Relaxed structures from a DFT study of Si substituting for Co at the coincidence interface of B20 CoSi(001) with Ti(0001)

They can include metastable forms and reference structures, such as a clean host or a free molecule. Learned potentials proposed many of the starting structures, and made any amorphous part.

A slab (Co71Si73Ti60, net moment 18.4 μB), relaxed in r2SCAN with the first 39 atoms held:
204
Lattice="8.7644 0 0 -4.3822 13.1466 0 0 0 33.56" pbc="T T F"
Ti 4.428 11.947 12.849
Ti 0.111 4.222 12.916
Ti 4.551 6.603 12.919
Ti 4.497 1.356 13.08
Ti 0.084 9.249 13.068
Ti 2.911 4.484 13.382
Ti -1.334 6.698 13.352
Ti -2.708 9.281 13.414
Ti 7.466 1.507 13.534
Ti 1.796 1.921 13.504
Ti 6.134 4.07 13.548
Ti 3.014 9.566 13.54
Ti 1.827 7.018 13.574
Ti 1.752 12.111 13.559
Ti -1.797 12.254 13.624
Si -0.18 3.221 15.232
Si 4.22 3.202 15.201
Co 0.727 5.451 15.152
Co 5.112 5.558 15.16
Si 4.209 7.787 15.181
Co 0.829 9.996 15.248
Co 0.681 0.978 15.3
Co 5.21 1.097 15.277
Si -0.12 7.792 15.267
Co 5.079 10.062 15.31
Si 4.046 12.08 15.295
Si -0.081 12.095 15.434
Si 2.914 1.052 15.899
Si -1.48 5.448 15.858
Si 2.891 5.506 15.888
Si -1.456 9.915 15.897
Co 2.01 3.299 16.046
Co -2.36 7.752 16.024
Co 6.377 3.297 16.123
Co 2.012 7.764 16.122
Si 7.277 1.048 16.164
Si 2.903 9.891 16.159
Co -2.349 12.098 16.213
Co 1.991 12.1 16.318
Si 3.288 11.891 4.92
Ti 5.937 0.298 6.323
Ti -3.231 11.043 6.389
Ti 0.054 0.377 6.505
Ti 1.393 3.12 6.529
Ti 0.012 5.607 6.495
Ti 5.705 5.73 6.491
Ti 4.289 8.318 6.516
Ti 1.257 8.366 6.524
Ti 0.018 10.903 6.545
Ti 4.526 2.938 6.561
Ti 3.064 0.565 6.909
Ti 7.432 3.167 6.858
Ti 3.015 5.822 6.853
Ti -1.448 8.488 6.851
Ti 2.9 11.032 7.125
Ti 7.252 1.129 8.643
Ti 2.969 3.777 8.648
Ti -1.448 6.434 8.612
Ti 1.251 1.54 8.733
Ti 5.677 4.163 8.72
Ti 1.245 6.772 8.68
Ti 2.872 8.978 8.744
Ti 5.581 9.453 8.688
Ti -1.558 11.671 8.668
Ti 1.101 12.103 8.809
Ti 0.224 4.176 8.993
Ti 4.626 6.809 8.981
Ti 0.162 9.473 9.034
Ti 4.589 1.587 9.11
Ti 4.568 12.103 9.111
Ti 2.839 5.698 10.814
Ti 7.212 3.007 10.902
Ti -1.593 8.263 10.885
Ti 2.721 10.906 10.881
Ti 2.796 0.394 10.975
Ti 1.874 3.099 11.087
Ti 6.272 5.619 11.089
Ti 0.201 6.15 11.118
Ti -2.551 10.904 11.136
Ti 6.261 0.411 11.151
Ti 0.18 0.917 11.185
Ti 4.515 3.51 11.236
Ti 1.818 8.327 11.15
Ti 4.471 8.745 11.179
Ti 0.08 11.413 11.3
Co 4.209 6.796 17.34
Co -0.154 2.4 17.425
Co 4.192 2.366 17.384
Si 0.703 4.635 17.389
Si 5.064 4.641 17.399
Co -0.187 6.77 17.355
Si 5.097 9.034 17.445
Si 0.697 0.236 17.531
Si 5.06 0.257 17.55
Si 0.688 9.017 17.478
Co -0.199 11.127 17.489
Co 4.213 11.191 17.509
Si 2.066 2.445 18.24
Si 2.068 6.809 18.226
Si 6.439 6.814 18.187
Si 6.437 2.443 18.281
Co -1.436 4.571 18.284
Co 2.941 4.584 18.272
Co -1.449 8.949 18.325
Co 2.948 8.953 18.349
Si -2.322 11.182 18.32
Co 2.941 0.195 18.368
Co 7.321 0.206 18.409
Si 2.07 11.192 18.374
Co 0.749 1.139 19.633
Co 5.109 1.135 19.642
Si -0.129 3.275 19.649
Si 4.243 3.274 19.638
Co 0.738 5.498 19.562
Co 5.126 5.503 19.556
Si -0.133 7.626 19.632
Si 4.264 7.631 19.635
Co 0.735 9.864 19.637
Co 5.122 9.867 19.633
Si -0.137 12.021 19.707
Si 4.259 12.028 19.714
Si -1.5 5.455 20.435
Si 2.886 5.453 20.434
Si 2.874 1.078 20.497
Si 7.258 1.08 20.51
Co 2.015 3.321 20.509
Co 6.39 3.316 20.515
Co -2.37 7.68 20.502
Co 2.01 7.679 20.506
Si -1.498 9.818 20.485
Si 2.888 9.82 20.499
Co -2.37 12.072 20.555
Co 2.007 12.075 20.57
Co -0.181 2.401 21.801
Co 4.197 2.402 21.801
Si 0.692 4.636 21.829
Si 5.071 4.633 21.83
Co -0.181 6.767 21.787
Co 4.203 6.763 21.782
Co -0.183 11.144 21.829
Co 4.195 11.152 21.837
Si 0.685 0.251 21.876
Si 5.062 0.253 21.876
Si 0.694 9 21.862
Si 5.08 9.003 21.856
Si 2.066 6.812 22.643
Si 6.446 6.82 22.645
Co 2.925 0.202 22.738
Co 7.306 0.206 22.747
Si 2.056 2.441 22.661
Si 6.44 2.444 22.667
Co -1.45 4.587 22.699
Co 2.93 4.58 22.704
Co -1.452 8.964 22.73
Co 2.933 8.959 22.719
Si -2.322 11.203 22.684
Si 2.06 11.205 22.696
Co 0.74 1.133 24.009
Co 5.114 1.128 24.011
Co 0.754 5.507 23.979
Co 5.134 5.51 23.977
Co 0.759 9.89 24.017
Co 5.137 9.892 24.004
Si -0.14 3.275 24.056
Si 4.235 3.268 24.064
Si -0.131 7.648 24.053
Si 4.251 7.64 24.052
Si -0.145 12.019 24.077
Si 4.233 12.042 24.107
Si 2.854 1.065 24.897
Si 7.234 1.062 24.921
Co 1.995 3.284 24.888
Co 6.372 3.319 24.867
Si 2.883 5.434 24.864
Si -1.501 5.458 24.852
Co -2.383 7.678 24.877
Co 2.005 7.655 24.868
Si -1.495 9.828 24.895
Si 2.903 9.809 24.86
Co -2.381 12.04 24.919
Co 1.994 12.09 24.956
Co -0.195 2.344 26.158
Co 4.251 2.356 26.2
Co -0.134 6.738 26.151
Co 4.249 6.729 26.151
Co -0.138 11.138 26.218
Co 4.22 11.133 26.197
Si 5.03 0.221 26.305
Si 0.639 0.207 26.403
Si 0.744 4.596 26.421
Si 5.129 4.613 26.448
Si 0.723 8.93 26.413
Si 5.124 8.964 26.451
Co 2.857 0.158 27.03
Si 6.469 2.491 27.044
Co 2.925 4.527 26.994
Co -1.432 4.587 26.987
Si 2.102 6.722 27.024
Si 6.483 6.758 27.036
Co -1.458 8.915 27.01
Co 2.934 8.87 26.951
Si 2.066 10.961 26.983
Si 2.055 2.37 27.063
Si -2.313 11.105 27.078

A slab (Co71Si73Ti60, net moment 19.1 μB), relaxed in r2SCAN with the first 39 atoms held:
204
Lattice="8.7644 0 0 -4.3822 13.1466 0 0 0 33.56" pbc="T T F"
Ti 4.428 11.947 12.849
Ti 0.111 4.222 12.916
Ti 4.551 6.603 12.919
Ti 4.497 1.356 13.08
Ti 0.084 9.249 13.068
Ti 2.911 4.484 13.382
Ti -1.334 6.698 13.352
Ti -2.708 9.281 13.414
Ti 7.466 1.507 13.534
Ti 1.796 1.921 13.504
Ti 6.134 4.07 13.548
Ti 3.014 9.566 13.54
Ti 1.827 7.018 13.574
Ti 1.752 12.111 13.559
Ti -1.797 12.254 13.624
Si -0.18 3.221 15.232
Si 4.22 3.202 15.201
Co 0.727 5.451 15.152
Co 5.112 5.558 15.16
Si 4.209 7.787 15.181
Co 0.829 9.996 15.248
Co 0.681 0.978 15.3
Co 5.21 1.097 15.277
Si -0.12 7.792 15.267
Co 5.079 10.062 15.31
Si 4.046 12.08 15.295
Si -0.081 12.095 15.434
Si 2.914 1.052 15.899
Si -1.48 5.448 15.858
Si 2.891 5.506 15.888
Si -1.456 9.915 15.897
Co 2.01 3.299 16.046
Co -2.36 7.752 16.024
Co 6.377 3.297 16.123
Co 2.012 7.764 16.122
Si 7.277 1.048 16.164
Si 2.903 9.891 16.159
Co -2.349 12.098 16.213
Co 1.991 12.1 16.318
Ti 5.709 0.489 6.543
Ti 4.423 2.983 6.55
Ti 1.337 3.102 6.51
Ti 0.044 5.63 6.518
Ti 5.712 5.732 6.497
Ti 4.405 8.275 6.532
Ti 1.314 8.391 6.521
Ti -3.069 11.03 6.546
Ti 0.019 0.374 6.56
Ti -0.001 10.91 6.575
Ti 2.998 0.576 6.848
Ti 7.382 3.213 6.824
Ti 2.998 5.842 6.834
Ti -1.394 8.486 6.839
Ti 2.967 11.115 6.869
Ti 2.924 3.811 8.639
Ti -1.465 6.446 8.613
Ti 7.285 1.192 8.663
Ti 1.276 1.521 8.724
Ti 5.656 4.149 8.717
Ti 1.264 6.804 8.694
Ti 2.908 9.076 8.659
Ti -3.115 9.432 8.713
Ti -1.489 11.727 8.71
Ti 1.234 12.061 8.756
Ti 4.554 1.542 9.047
Ti 0.188 4.185 8.986
Ti 4.597 6.811 8.978
Ti 0.171 9.467 9.048
Ti 4.544 12.066 9.052
Ti 2.837 5.694 10.828
Ti 7.205 3.01 10.927
Ti -1.581 8.262 10.909
Ti 2.744 10.91 10.915
Ti 2.8 0.409 11.008
Ti 6.252 0.415 11.148
Ti 1.846 3.099 11.075
Ti 6.259 5.614 11.08
Ti 0.201 6.151 11.116
Ti 1.828 8.333 11.124
Ti -2.556 10.915 11.139
Ti 0.168 0.893 11.168
Ti 4.498 3.491 11.217
Ti 4.471 8.741 11.163
Ti 0.088 11.411 11.271
Co 4.208 6.796 17.34
Co -0.153 2.4 17.426
Co 4.192 2.367 17.384
Si 0.703 4.636 17.39
Si 5.065 4.642 17.4
Co -0.186 6.77 17.355
Si 5.097 9.034 17.445
Si 0.699 0.236 17.53
Si 5.059 0.257 17.549
Si 0.688 9.016 17.478
Co -0.198 11.126 17.489
Co 4.215 11.191 17.509
Si 2.067 2.445 18.239
Si 2.067 6.809 18.227
Si 6.439 6.814 18.187
Si 6.437 2.445 18.279
Co -1.436 4.574 18.284
Co 2.94 4.586 18.273
Co -1.448 8.948 18.327
Co 2.948 8.952 18.349
Si -2.321 11.181 18.319
Co 2.941 0.195 18.368
Co 7.322 0.206 18.407
Si 2.07 11.191 18.373
Co 0.749 1.14 19.633
Co 5.109 1.137 19.64
Si -0.128 3.277 19.649
Si 4.242 3.276 19.636
Co 0.738 5.498 19.566
Co 5.124 5.505 19.558
Si -0.133 7.626 19.635
Si 4.264 7.632 19.637
Co 0.735 9.862 19.638
Co 5.123 9.866 19.634
Si -0.136 12.019 19.705
Si 4.26 12.027 19.711
Si -1.499 5.458 20.436
Si 2.885 5.456 20.437
Si 2.875 1.08 20.494
Si 7.26 1.082 20.503
Co 2.015 3.322 20.511
Co 6.39 3.321 20.509
Co -2.369 7.68 20.505
Co 2.009 7.681 20.509
Si -1.495 9.817 20.486
Si 2.888 9.819 20.5
Co -2.365 12.069 20.553
Co 2.007 12.071 20.566
Co -0.179 2.402 21.805
Co 4.195 2.408 21.8
Si 0.69 4.637 21.834
Si 5.068 4.64 21.829
Co -0.181 6.768 21.793
Co 4.202 6.768 21.787
Co -0.176 11.145 21.835
Co 4.203 11.149 21.832
Si 0.694 0.253 21.867
Si 5.058 0.252 21.863
Si 0.696 9 21.867
Si 5.08 9.002 21.859
Si 6.429 2.454 22.645
Si 2.063 6.814 22.65
Si 6.444 6.818 22.647
Co 2.927 0.203 22.736
Co 7.309 0.196 22.723
Si 2.054 2.445 22.664
Co -1.453 4.583 22.705
Co 2.927 4.583 22.709
Co -1.453 8.963 22.733
Co 2.932 8.963 22.732
Si -2.316 11.198 22.68
Si 2.065 11.202 22.697
Co 0.744 1.127 24.018
Co 5.12 1.128 23.996
Co 0.752 5.5 23.992
Co 5.134 5.508 23.987
Co 0.772 9.891 24.027
Co 5.135 9.893 24.015
Si -0.132 3.281 24.072
Si 4.239 3.274 24.061
Si -0.134 7.643 24.057
Si 4.249 7.644 24.053
Si -0.126 12.023 24.081
Si 4.251 12.032 24.077
Si 7.253 1.119 24.785
Si 2.885 1.074 24.873
Co 2 3.283 24.907
Co 6.38 3.304 24.883
Si 2.878 5.436 24.869
Si -1.504 5.451 24.858
Co -2.385 7.674 24.88
Co 2.001 7.66 24.879
Si -1.5 9.822 24.895
Si 2.9 9.819 24.888
Co -2.371 12.041 24.908
Co 2.033 12.124 24.986
Co -0.24 2.308 26.193
Co 4.248 2.365 26.192
Co -0.148 6.728 26.159
Co 4.232 6.743 26.152
Co -0.147 11.121 26.203
Co 4.201 11.166 26.212
Si 5.027 0.226 26.346
Si 0.812 0.26 26.35
Si 0.735 4.582 26.449
Si 5.114 4.642 26.425
Si 0.702 8.906 26.415
Si 5.109 8.981 26.439
Co 2.906 0.157 27.029
Co 2.92 4.536 27.005
Co -1.447 4.585 27.005
Si 2.087 6.722 27.037
Si 6.465 6.761 27.041
Co -1.476 8.914 27.011
Co 2.917 8.874 26.984
Si 2.086 2.381 27.088
Si 6.388 2.533 27.085
Si 1.975 10.924 27.096
Si -2.297 11.12 27.089
Si 2.975 13.144 27.12
